Relaxed crystal structures

MgMn2Ni9 (P4/mmm), relaxed in r2SCAN:
{"group": "P4/mmm", "cell": {"a": 3.569, "c": 10.67}, "sites": [["Mg", "1a", 0, 0, 0], ["Mn", "2g", 0, 0, 0.3347], ["Ni", "1c", 0.5, 0.5, 0], ["Ni", "2e", 0, 0.5, 0.5], ["Ni", "2h", 0.5, 0.5, 0.3352], ["Ni", "4i", 0, 0.5, 0.1717]]}

MgCoNi (Amm2), relaxed in r2SCAN:
{"group": "Amm2", "cell": {"a": 7.979, "b": 4.821, "c": 8.147}, "sites": [["Mg", "4c", 0.1887, 0, 0], ["Mg", "4c", 0.3135, 0, 0.3327], ["Ni", "4c", 0.2525, 0, 0.6694], ["Co", "4d", 0, 0.2462, 0.2508], ["Co", "2a", 0, 0, 0.4983], ["Co", "2b", 0.5, 0, 0.83], ["Ni", "4e", 0.5, 0.2468, 0.076]]}
